Relaxed point defects in Sr4Bi4Th8Sb5Sn3 (P63mc)

Each is one defect in a periodic cell, named by the atoms that it adds and removes. Nearby atoms may have rearranged, and its site needn't be the most stable one. Unless it was free, the lattice is the bulk crystal's, which may come from another functional.

One Sr vacancy (Bi8Sb10Sn6Sr7Th16), relaxed in r2SCAN+rVV10:
47
Lattice="4.5809 7.9344 0 4.5809 -7.9344 0 0 0 -23.1677" pbc="T T T"
Sr 4.58 -7.934 -23.165
Sr 2.292 -3.968 -23.163
Sr 4.583 -0.001 -23.163
Bi 4.632 -2.674 -21.117
Bi 6.877 1.319 -21.077
Bi 2.286 1.369 -21.09
Bi 4.538 5.27 -21.09
Th 2.309 -1.333 -19.357
Th 4.602 -5.263 -19.322
Th 6.859 -1.354 -19.322
Th 4.565 2.654 -19.305
Sn 2.295 -3.963 -17.316
Sn 6.867 -3.965 -17.307
Sb 0.003 -0.002 -17.321
Sn 4.58 -0.006 -17.316
Th 4.578 -5.275 -15.352
Th 2.307 -1.332 -15.362
Th 6.857 -1.327 -15.352
Th 4.584 2.643 -15.357
Sb 4.582 -2.645 -13.611
Sb 2.282 1.316 -13.632
Sb 6.879 1.318 -13.626
Sb 4.582 5.299 -13.632
Sr 2.291 -3.967 -11.585
Sr 0.001 0 -11.586
Sr 4.581 0 -11.585
Sr 2.291 3.967 -11.585
Bi 4.58 -5.299 -9.489
Bi 2.283 -1.318 -9.497
Bi 6.879 -1.317 -9.489
Bi 4.58 2.645 -9.512
Th 4.577 -2.643 -7.675
Th 2.306 1.327 -7.684
Th 6.853 1.333 -7.677
Th 4.585 5.273 -7.684
Sb 0.003 -0.002 -5.73
Sn 4.574 0.002 -5.734
Sn 2.295 3.964 -5.736
Sn 6.866 3.972 -5.734
Th 4.603 -2.658 -3.719
Th 6.854 1.333 -3.701
Th 2.302 1.359 -3.704
Th 4.555 5.261 -3.704
Sb 4.593 -5.288 -2.05
Sb 2.285 -1.319 -2.043
Sb 6.877 -1.334 -2.05
Sb 4.56 2.657 -2.02

One Th vacancy (Bi8Sb10Sn6Sr8Th15), relaxed in r2SCAN+rVV10:
47
Lattice="4.5809 7.9344 0 4.5809 -7.9344 0 0 0 -23.1677" pbc="T T T"
Sr 9.157 0.002 -23.159
Bi 2.245 1.26 -21.056
Bi 6.893 1.309 -21.061
Bi 4.612 5.359 -21.056
Th 4.515 2.683 -19.378
Th 4.644 -5.341 -19.219
Th 6.947 -1.352 -19.219
Bi 3.242 -1.873 -19.142
Sn 6.87 -3.967 -17.311
Sn 4.768 0.063 -17.337
Sb 9.063 0.057 -17.298
Sn 6.91 3.773 -17.337
Th 2.32 -1.34 -15.639
Th 4.574 2.648 -15.384
Th 4.617 -5.307 -15.304
Th 6.904 -1.345 -15.304
Sb 4.534 -2.618 -13.675
Sb 2.322 1.229 -13.689
Sb 4.678 5.308 -13.689
Sb 6.859 1.329 -13.632
Sr 2.31 -3.961 -11.597
Sr 0.019 -0.012 -11.604
Sr 4.585 -0.021 -11.597
Sr 2.305 3.958 -11.642
Bi 4.597 -5.3 -9.513
Bi 2.29 -1.322 -9.5
Bi 6.888 -1.331 -9.513
Bi 4.586 2.641 -9.54
Th 4.589 -2.65 -7.683
Th 2.319 1.331 -7.694
Th 6.86 1.329 -7.702
Th 4.587 5.26 -7.694
Sb 0.006 -0.004 -5.739
Sn 4.588 0.003 -5.733
Sn 2.297 3.963 -5.729
Sn 6.872 3.959 -5.733
Th 4.58 -2.645 -3.772
Th 2.297 1.327 -3.78
Th 6.875 1.32 -3.777
Th 4.58 5.281 -3.78
Sb 4.594 2.637 -2.055
Sb 4.58 -5.28 -2.01
Sb 2.291 -1.323 -2.012
Sb 6.863 -1.327 -2.01
Sr 4.557 0.069 -0.014
Sr 2.379 3.916 -0.03
Sr 6.8 3.953 -0.014

One Sn vacancy (Bi8Sb10Sn5Sr8Th16), relaxed in r2SCAN+rVV10:
47
Lattice="4.5809 7.9344 0 4.5809 -7.9344 0 0 0 -23.1677" pbc="T T T"
Sr 6.87 -3.967 -23.158
Bi 4.599 -2.655 -21.046
Bi 2.282 1.338 -21.032
Bi 6.879 1.318 -21.047
Bi 4.563 5.289 -21.032
Th 4.545 -5.296 -19.238
Th 2.306 -1.331 -19.232
Th 6.859 -1.288 -19.238
Th 4.611 2.627 -19.242
Sn 4.593 0.015 -17.312
Sb 9.147 0.008 -17.313
Sn 6.864 3.949 -17.312
Th 4.545 -5.297 -15.376
Th 2.304 -1.33 -15.38
Th 6.859 -1.288 -15.376
Th 4.612 2.627 -15.37
Sb 4.599 -2.655 -13.655
Sb 2.282 1.338 -13.668
Sb 6.879 1.318 -13.655
Sb 4.563 5.289 -13.668
Sr 2.294 -3.957 -11.593
Sr 6.87 -3.966 -11.598
Sr 0.009 -0.005 -11.59
Sr 4.573 -0.008 -11.593
Bi 4.58 -5.299 -9.508
Bi 2.284 -1.319 -9.511
Bi 6.879 -1.318 -9.508
Bi 4.582 2.644 -9.532
Th 4.583 -2.646 -7.678
Th 2.309 1.333 -7.687
Th 6.854 1.332 -7.691
Th 4.581 5.268 -7.687
Sb 0.002 -0.001 -5.73
Sn 4.581 0.003 -5.729
Sn 2.294 3.965 -5.73
Sn 6.869 3.966 -5.729
Th 4.583 -2.646 -3.77
Th 2.308 1.333 -3.763
Th 6.855 1.332 -3.758
Th 4.581 5.27 -3.763
Sb 4.581 -5.299 -2.024
Sb 2.284 -1.319 -2.021
Sb 6.879 -1.318 -2.024
Sb 4.582 2.644 -2
Sr 2.293 -3.956 0.002
Sr 0.009 -0.005 -0.001
Sr 4.573 -0.008 0.002

One Bi vacancy (Bi7Sb10Sn6Sr8Th16), relaxed in r2SCAN+rVV10:
47
Lattice="4.5809 7.9344 0 4.5809 -7.9344 0 0 0 -23.1677" pbc="T T T"
Sr 2.288 -3.959 -23.165
Sr 4.573 -0.002 -23.165
Sr 9.156 0.003 -23.158
Bi 4.596 -2.653 -21.088
Bi 2.281 1.339 -21.066
Bi 4.562 5.289 -21.066
Th 2.306 -1.331 -19.268
Th 4.56 -5.282 -19.247
Th 6.854 -1.308 -19.247
Th 4.61 2.628 -19.246
Sn 2.295 3.965 -17.391
Sn 4.592 0.003 -17.343
Sb 9.155 0.004 -17.338
Sn 6.874 3.956 -17.343
Th 4.586 -5.277 -15.372
Th 2.307 -1.332 -15.364
Th 6.863 -1.333 -15.372
Th 4.58 2.645 -15.374
Sb 4.582 -2.646 -13.633
Sb 2.287 1.314 -13.648
Sb 6.88 1.317 -13.642
Sb 4.586 5.297 -13.648
Sr 4.58 -7.934 -11.591
Sr 2.293 -3.969 -11.592
Sr 4.584 -0.002 -11.592
Sr 2.29 3.967 -11.594
Bi 4.581 -5.297 -9.492
Bi 2.283 -1.318 -9.494
Bi 6.878 -1.319 -9.492
Bi 4.58 2.646 -9.515
Th 4.579 -2.644 -7.669
Th 2.307 1.332 -7.679
Th 6.853 1.333 -7.68
Th 4.581 5.271 -7.679
Sb 0 0 -5.719
Sn 4.578 0.003 -5.717
Sn 2.291 3.967 -5.711
Sn 6.867 3.969 -5.717
Th 4.578 -2.643 -3.763
Th 2.304 1.334 -3.757
Th 6.853 1.333 -3.76
Th 4.578 5.272 -3.757
Sb 4.57 -5.302 -2.009
Sb 2.278 -1.315 -2.009
Sb 6.876 -1.307 -2.009
Sb 4.587 2.641 -1.988
Sr 6.869 -3.966 -0.005

One Sb vacancy (Bi8Sb9Sn6Sr8Th16), relaxed in r2SCAN+rVV10:
47
Lattice="4.5809 7.9344 0 4.5809 -7.9344 0 0 0 -23.1677" pbc="T T T"
Sr 2.291 3.967 -23.163
Bi 4.581 -2.645 -21.071
Bi 2.287 1.312 -21.053
Bi 6.88 1.318 -21.068
Bi 4.588 5.298 -21.053
Th 4.583 -5.278 -19.251
Th 6.862 -1.33 -19.251
Th 2.309 -1.333 -19.248
Th 4.584 2.643 -19.247
Sn 4.596 0.006 -17.281
Sb 9.151 0.006 -17.289
Sn 2.294 3.965 -17.252
Sn 6.874 3.951 -17.281
Th 4.58 -5.271 -15.373
Th 6.854 -1.331 -15.373
Th 4.588 2.641 -15.373
Th 2.303 -1.33 -15.349
Sb 4.59 -2.65 -13.613
Sb 2.281 1.334 -13.635
Sb 4.567 5.292 -13.635
Sr 2.288 -3.959 -11.592
Sr 6.869 -3.966 -11.588
Sr 4.572 -0.002 -11.592
Sr 9.157 0.003 -11.598
Bi 4.571 -5.301 -9.524
Bi 2.278 -1.315 -9.524
Bi 6.876 -1.308 -9.524
Bi 4.586 2.642 -9.546
Th 4.578 -2.643 -7.686
Th 2.306 1.334 -7.695
Th 6.852 1.334 -7.691
Th 4.578 5.27 -7.695
Sn 2.291 3.967 -5.751
Sb 0 0 -5.744
Sn 4.578 0.003 -5.744
Sn 6.867 3.969 -5.744
Th 4.579 -2.644 -3.781
Th 2.306 1.331 -3.773
Th 6.854 1.332 -3.772
Th 4.581 5.272 -3.773
Sb 4.582 -5.297 -2.043
Sb 2.283 -1.318 -2.042
Sb 6.879 -1.319 -2.043
Sb 4.58 2.646 -2.022
Sr 2.293 -3.968 0.001
Sr 0 0 0
Sr 4.583 -0.002 0.001
